Relaxed structures: R3m InSe(0001) on C2/c SrSiO3(11-1)

11 cells of InSe(0001) on 2 of SrSiO3(11-1), with [41-50] along [112]; the film is strained by +3.8% and −2.9% in the plane and −0.2% along its normal. The learned potential PET-MAD placed the film on the substrate, for up to three pairs of terminations. DFT then relaxed up to 6 Å on each side of the interface, with the rest of the substrate held and the rest of the film rigid, and the same atoms of each slab alone.

The interface (66 In, 144 O, 66 Se, 48 Si and 48 Sr atoms), relaxed in r2SCAN+rVV10:
372
Lattice="-0.0818 10.9422 0 -14.2034 0 0 0 0 61.44" pbc="T T F"
O -11.338 5.192 6.902
O -4.236 5.192 6.902
Si -10.809 6.341 7.83
Si -3.708 6.341 7.83
O -11.064 7.919 7.803
O -3.962 7.919 7.803
O -9.141 6.262 8.069
O -2.039 6.262 8.069
Sr -12.452 3.675 8.377
Sr -5.351 3.675 8.377
Sr -8.815 8.805 8.43
Sr -1.713 8.805 8.43
O -13.687 9.973 8.667
O -6.586 9.973 8.667
O -7.394 4.489 9.037
O -0.292 4.489 9.037
Si -8.189 5.825 9.334
Si -1.088 5.825 9.334
O -11.477 5.9 9.352
O -4.375 5.9 9.352
O -13.425 1.711 9.566
O -6.324 1.711 9.566
Si -13.845 0.181 9.721
Si -6.743 0.181 9.721
O -7.501 7.186 9.835
O -0.399 7.186 9.835
O -8.417 0.215 9.954
O -1.315 0.215 9.954
Sr -12.36 8.245 10.02
Sr -5.258 8.245 10.02
Sr -8.695 2.799 10.352
Sr -1.593 2.799 10.352
O -9.201 5.372 10.589
O -2.099 5.372 10.589
O -10.114 9.213 10.611
O -3.013 9.213 10.611
O -11.154 3.68 10.669
O -4.053 3.68 10.669
Si -10.855 5.262 10.736
Si -3.754 5.262 10.736
Si -9.452 10.546 11.188
Si -2.35 10.546 11.188
O -13.27 10.626 11.183
O -6.169 10.626 11.183
O -10.142 0.874 11.75
O -3.041 0.874 11.75
O -11.241 6.241 11.92
O -4.139 6.241 11.92
Sr -12.258 1.974 12.103
Sr -5.157 1.974 12.103
Sr -8.809 7.397 12.23
Sr -1.707 7.397 12.23
O -8.425 10.067 12.407
O -1.324 10.067 12.407
O -7.653 2.956 12.454
O -0.552 2.956 12.454
Si -13.864 10.011 12.621
Si -6.763 10.011 12.621
O -13.485 8.472 12.692
O -6.384 8.472 12.692
O -7.713 5.61 13.48
O -0.612 5.61 13.48
Si -7.329 4.065 13.551
Si -0.227 4.065 13.551
O -13.448 0.148 13.756
O -6.346 0.148 13.756
O -12.775 4.017 13.771
O -5.673 4.017 13.771
Sr -12.384 6.657 13.978
Sr -5.283 6.657 13.978
Sr -8.854 1.146 14.076
Sr -1.752 1.146 14.076
O -9.947 7.715 14.366
O -2.845 7.715 14.366
O -11 2.249 14.488
O -3.898 2.249 14.488
Si -11.758 3.549 15.013
O -7.968 3.499 14.987
Si -4.656 3.549 15.013
O -0.867 3.499 14.987
O -9.987 10.338 15.42
O -2.885 10.338 15.42
Si -10.334 8.786 15.479
Si -3.232 8.786 15.479
O -11.064 4.88 15.554
O -3.962 4.88 15.554
O -11.989 8.689 15.672
O -4.887 8.689 15.672
Sr -12.343 0.386 15.949
Sr -5.241 0.386 15.949
Sr -8.833 5.857 15.949
Sr -1.731 5.857 15.949
O -12.778 3.025 16.227
O -5.677 3.025 16.227
O -13.703 6.833 16.345
O -6.601 6.833 16.345
Si -7.332 2.928 16.42
Si -0.23 2.928 16.42
O -7.679 1.375 16.479
O -0.577 1.375 16.479
Si -13.009 8.165 16.886
O -9.697 8.214 16.912
Si -5.908 8.165 16.886
O -2.596 8.214 16.912
O -13.767 9.464 17.411
O -6.665 9.464 17.411
O -7.718 3.998 17.533
O -0.617 3.998 17.533
Sr -8.812 10.568 17.823
Sr -1.71 10.568 17.823
Sr -12.383 5.056 17.921
Sr -5.281 5.056 17.921
O -11.238 0.623 18.143
O -4.136 0.623 18.143
O -11.993 7.697 18.127
O -4.891 7.697 18.127
Si -10.336 7.649 18.348
Si -3.235 7.649 18.348
O -9.952 6.104 18.419
O -2.851 6.104 18.419
Si -10.898 1.722 19.249
Si -3.796 1.722 19.249
O -11.282 3.267 19.178
O -4.18 3.267 19.178
O -9.241 1.674 19.469
O -2.14 1.674 19.469
O -9.997 8.748 19.454
O -2.895 8.748 19.454
Sr -8.851 4.315 19.675
Sr -1.749 4.315 19.675
Sr -12.505 9.745 19.773
Sr -5.403 9.745 19.773
O -13.516 5.372 20.064
O -6.414 5.372 20.064
O -7.549 10.849 20.185
O -0.447 10.849 20.185
O -11.537 1.157 20.684
Si -8.225 1.206 20.711
O -4.435 1.157 20.684
Si -1.123 1.206 20.711
O -13.556 7.995 21.118
O -6.454 7.995 21.118
Si -13.902 6.443 21.176
Si -6.801 6.443 21.176
O -7.531 2.537 21.251
O -0.429 2.537 21.251
O -8.456 6.346 21.369
O -1.354 6.346 21.369
Sr -12.401 3.514 21.647
Sr -5.3 3.514 21.647
Sr -8.891 8.985 21.647
Sr -1.79 8.985 21.647
O -9.245 0.682 21.925
O -2.143 0.682 21.925
O -10.17 4.491 22.043
O -3.068 4.491 22.043
Si -10.9 0.585 22.118
Si -3.799 0.585 22.118
O -11.329 9.975 22.177
O -4.227 9.975 22.177
Si -9.476 5.822 22.583
Si -2.374 5.822 22.583
O -13.266 5.872 22.61
O -6.164 5.872 22.61
O -10.234 7.122 23.109
O -3.132 7.122 23.109
O -11.287 1.656 23.23
O -4.185 1.656 23.23
Sr -12.38 8.225 23.521
Sr -5.278 8.225 23.521
Sr -8.85 2.713 23.619
Sr -1.748 2.713 23.619
O -8.46 5.354 23.825
O -1.358 5.354 23.825
O -7.786 9.223 23.84
O -0.684 9.223 23.84
Si -13.905 5.306 24.045
Si -6.803 5.306 24.045
O -13.521 3.761 24.116
O -6.419 3.761 24.116
O -7.739 0.913 24.918
O -0.667 0.893 24.896
Si -7.455 10.307 24.973
Si -0.346 10.299 24.971
O -13.576 6.422 25.141
O -6.472 6.41 25.15
O -5.795 10.237 25.177
O -12.89 10.26 25.198
Sr -12.41 1.965 25.357
Sr -5.32 1.978 25.39
Sr -8.978 7.409 25.485
Sr -1.876 7.398 25.494
O -9.969 3.158 25.657
O -2.89 3.151 25.695
O -11.097 8.508 25.863
O -4.006 8.48 25.854
O -8.057 9.695 26.407
O -0.948 9.675 26.401
Si -11.864 9.786 26.428
Si -4.772 9.765 26.399
Si -10.378 4.139 26.83
O -4.025 0.164 26.945
O -12.035 4.024 26.934
Si -3.266 4.135 26.88
O -10.075 5.719 26.923
O -2.985 5.719 26.949
O -11.115 0.176 27.005
O -4.913 3.991 27.072
Sr -12.532 6.606 27.25
Sr -5.458 6.586 27.27
Sr -1.764 1.102 27.425
Sr -8.861 1.139 27.604
O -13.751 2.166 27.635
O -12.832 9.18 27.65
O -5.735 9.178 27.639
O -6.574 2.174 27.914
Si -7.411 9.187 27.868
Si -0.3 9.206 27.881
O -7.809 7.644 27.985
O -0.708 7.67 28.036
Si -13.097 3.54 28.134
O -9.766 3.495 28.218
O -2.585 3.527 28.258
Si -5.881 3.549 28.371
O -13.908 4.871 28.421
O -6.701 4.876 28.672
O -7.681 10.324 28.929
O -0.57 10.383 28.895
Sr -12.467 0.549 29.247
Sr -5.316 0.46 29.223
Sr -8.775 5.753 29.256
Sr -1.631 5.759 29.252
O -12.154 3.106 29.397
O -3.053 1.325 29.599
O -4.835 3.195 29.602
Si -3.199 2.898 29.689
Si -10.51 3.056 29.684
O -10.196 1.495 29.781
O -10.09 4.24 30.637
O -2.407 3.806 30.751
Se -0.307 5.606 32.338
Se -9.516 10.459 32.34
Se -1.593 1.241 32.371
Se -8.118 3.428 32.438
Se -10.71 6.537 32.397
Se -6.922 7.482 32.37
Se -3.039 8.4 32.353
Se -13.303 9.476 32.399
Se -5.544 0.488 32.483
Se -12.093 2.449 32.517
Se -4.602 4.604 32.543
In -2.161 3.76 32.97
In -9.816 1.794 33.638
In -12.35 4.831 33.642
In -8.527 5.753 33.658
In -0.801 7.836 33.668
In -11.097 8.805 33.688
In -7.365 9.762 33.656
In -3.387 10.7 33.685
In -13.676 0.773 33.792
In -6.015 2.789 33.799
In -4.734 6.894 33.756
In -2.086 3.796 36.125
In -9.804 1.81 36.432
In -12.427 4.808 36.45
In -7.283 9.77 36.45
In -13.681 0.812 36.519
In -5.919 2.809 36.521
In -8.542 5.789 36.452
In -4.675 6.783 36.504
In -0.802 7.766 36.47
In -11.149 8.781 36.46
In -3.396 10.767 36.472
Se -5.548 0.496 37.697
Se -1.681 1.49 37.697
Se -12.019 2.485 37.697
Se -8.152 3.48 37.697
Se -4.286 4.475 37.697
Se -0.42 5.47 37.697
Se -10.757 6.464 37.697
Se -6.891 7.459 37.697
Se -3.025 8.454 37.697
Se -13.362 9.448 37.697
Se -9.496 10.443 37.697
Se -11.581 0.167 40.805
Se -7.715 1.162 40.805
Se -3.849 2.157 40.805
Se -14.186 3.151 40.805
Se -10.32 4.146 40.805
Se -6.454 5.141 40.805
Se -2.588 6.136 40.805
Se -12.925 7.13 40.805
Se -9.059 8.125 40.805
Se -5.192 9.12 40.805
Se -1.326 10.115 40.805
In -5.501 0.488 42.063
In -1.635 1.483 42.063
In -11.972 2.478 42.063
In -8.106 3.473 42.063
In -4.24 4.467 42.063
In -0.374 5.462 42.063
In -10.711 6.457 42.063
In -6.845 7.451 42.063
In -2.978 8.446 42.063
In -13.315 9.441 42.063
In -9.449 10.436 42.063
In -5.493 0.485 44.852
In -1.627 1.48 44.852
In -11.964 2.475 44.852
In -8.098 3.469 44.852
In -4.232 4.464 44.852
In -0.366 5.459 44.852
In -10.703 6.454 44.852
In -6.837 7.448 44.852
In -2.97 8.443 44.852
In -13.307 9.438 44.852
In -9.441 10.433 44.852
Se -11.571 0.164 46.109
Se -7.705 1.159 46.109
Se -3.838 2.154 46.109
Se -14.176 3.148 46.109
Se -10.309 4.143 46.109
Se -6.443 5.138 46.109
Se -2.577 6.133 46.109
Se -12.914 7.127 46.109
Se -9.048 8.122 46.109
Se -5.182 9.117 46.109
Se -1.315 10.112 46.109
Se -13.739 0.83 49.217
Se -9.872 1.825 49.217
Se -6.006 2.82 49.217
Se -2.14 3.814 49.217
Se -12.477 4.809 49.217
Se -8.611 5.804 49.217
Se -4.745 6.799 49.217
Se -0.878 7.793 49.217
Se -11.216 8.788 49.217
Se -7.349 9.783 49.217
Se -3.483 10.778 49.217
In -11.524 0.157 50.475
In -7.658 1.151 50.475
In -3.792 2.146 50.475
In -14.129 3.141 50.475
In -10.263 4.136 50.475
In -6.397 5.13 50.475
In -2.531 6.125 50.475
In -12.868 7.12 50.475
In -9.002 8.115 50.475
In -5.135 9.109 50.475
In -1.269 10.104 50.475
In -11.524 0.159 53.272
In -7.658 1.154 53.272
In -3.792 2.148 53.272
In -14.129 3.143 53.272
In -10.263 4.138 53.272
In -6.397 5.133 53.272
In -2.53 6.128 53.272
In -12.868 7.122 53.272
In -9.001 8.117 53.272
In -5.135 9.112 53.272
In -1.269 10.107 53.272
Se -13.737 0.832 54.532
Se -9.87 1.827 54.532
Se -6.004 2.822 54.532
Se -2.138 3.817 54.532
Se -12.475 4.811 54.532
Se -8.609 5.806 54.532
Se -4.743 6.801 54.532
Se -0.876 7.795 54.532
Se -11.214 8.79 54.532
Se -7.347 9.785 54.532
Se -3.481 10.78 54.532

The strained slab of R3m InSe(0001) alone (66 In and 66 Se atoms), relaxed in r2SCAN+rVV10:
132
Lattice="-0.0818 10.9422 0 -14.2034 0 0 0 0 35.84" pbc="T T F"
Se -5.541 0.497 6.849
Se -12.011 2.486 6.848
Se -8.146 3.481 6.849
Se -0.411 5.471 6.847
Se -10.75 6.465 6.848
Se -6.884 7.46 6.849
Se -3.017 8.455 6.849
Se -13.355 9.449 6.848
Se -9.488 10.444 6.849
Se -1.674 1.491 6.851
Se -4.28 4.476 6.851
In -13.664 0.818 8.11
In -9.799 1.812 8.11
In -5.934 2.807 8.11
In -2.067 3.803 8.107
In -12.404 4.797 8.109
In -8.538 5.792 8.11
In -4.671 6.787 8.11
In -0.805 7.781 8.11
In -11.142 8.776 8.11
In -7.276 9.771 8.11
In -3.41 10.766 8.11
In -13.669 0.815 10.904
In -9.802 1.81 10.904
In -5.936 2.805 10.904
In -2.072 3.799 10.903
In -12.407 4.795 10.904
In -8.541 5.79 10.904
In -4.675 6.784 10.904
In -0.808 7.779 10.904
In -11.146 8.774 10.904
In -7.279 9.768 10.904
In -3.413 10.763 10.904
Se -5.547 0.495 12.158
Se -1.681 1.49 12.158
Se -12.018 2.485 12.158
Se -8.152 3.48 12.158
Se -4.285 4.474 12.158
Se -0.419 5.469 12.158
Se -10.757 6.464 12.158
Se -6.89 7.459 12.158
Se -3.024 8.453 12.158
Se -13.361 9.448 12.158
Se -9.495 10.443 12.158
Se -11.581 0.167 15.266
Se -7.715 1.161 15.266
Se -3.849 2.156 15.266
Se -14.186 3.151 15.266
Se -10.319 4.146 15.266
Se -6.453 5.14 15.266
Se -2.587 6.135 15.266
Se -12.924 7.13 15.266
Se -9.058 8.125 15.266
Se -5.192 9.119 15.266
Se -1.325 10.114 15.266
In -5.501 0.488 16.524
In -1.635 1.483 16.524
In -11.972 2.477 16.524
In -8.105 3.472 16.524
In -4.239 4.467 16.524
In -0.373 5.462 16.524
In -10.71 6.456 16.524
In -6.844 7.451 16.524
In -2.978 8.446 16.524
In -13.315 9.441 16.524
In -9.449 10.435 16.524
In -5.493 0.485 19.313
In -1.626 1.479 19.313
In -11.964 2.474 19.313
In -8.097 3.469 19.313
In -4.231 4.464 19.313
In -0.365 5.458 19.313
In -10.702 6.453 19.313
In -6.836 7.448 19.313
In -2.97 8.443 19.313
In -13.307 9.437 19.313
In -9.441 10.432 19.313
Se -11.57 0.164 20.57
Se -7.704 1.159 20.57
Se -3.838 2.153 20.57
Se -14.175 3.148 20.57
Se -10.309 4.143 20.57
Se -6.442 5.138 20.57
Se -2.576 6.132 20.57
Se -12.913 7.127 20.57
Se -9.047 8.122 20.57
Se -5.181 9.117 20.57
Se -1.315 10.111 20.57
Se -13.738 0.83 23.678
Se -9.872 1.825 23.678
Se -6.005 2.819 23.678
Se -2.139 3.814 23.678
Se -12.476 4.809 23.678
Se -8.61 5.804 23.678
Se -4.744 6.798 23.678
Se -0.878 7.793 23.678
Se -11.215 8.788 23.678
Se -7.349 9.783 23.678
Se -3.482 10.777 23.678
In -11.524 0.156 24.936
In -7.658 1.151 24.936
In -3.792 2.146 24.936
In -14.129 3.14 24.936
In -10.262 4.135 24.936
In -6.396 5.13 24.936
In -2.53 6.125 24.936
In -12.867 7.119 24.936
In -9.001 8.114 24.936
In -5.135 9.109 24.936
In -1.268 10.104 24.936
In -11.524 0.159 27.733
In -7.658 1.153 27.733
In -3.791 2.148 27.733
In -14.129 3.143 27.733
In -10.262 4.138 27.733
In -6.396 5.132 27.733
In -2.53 6.127 27.733
In -12.867 7.122 27.733
In -9.001 8.117 27.733
In -5.135 9.111 27.733
In -1.268 10.106 27.733
Se -13.736 0.832 28.993
Se -9.87 1.827 28.993
Se -6.004 2.821 28.993
Se -2.137 3.816 28.993
Se -12.475 4.811 28.993
Se -8.608 5.806 28.993
Se -4.742 6.8 28.993
Se -0.876 7.795 28.993
Se -11.213 8.79 28.993
Se -7.347 9.784 28.993
Se -3.481 10.779 28.993
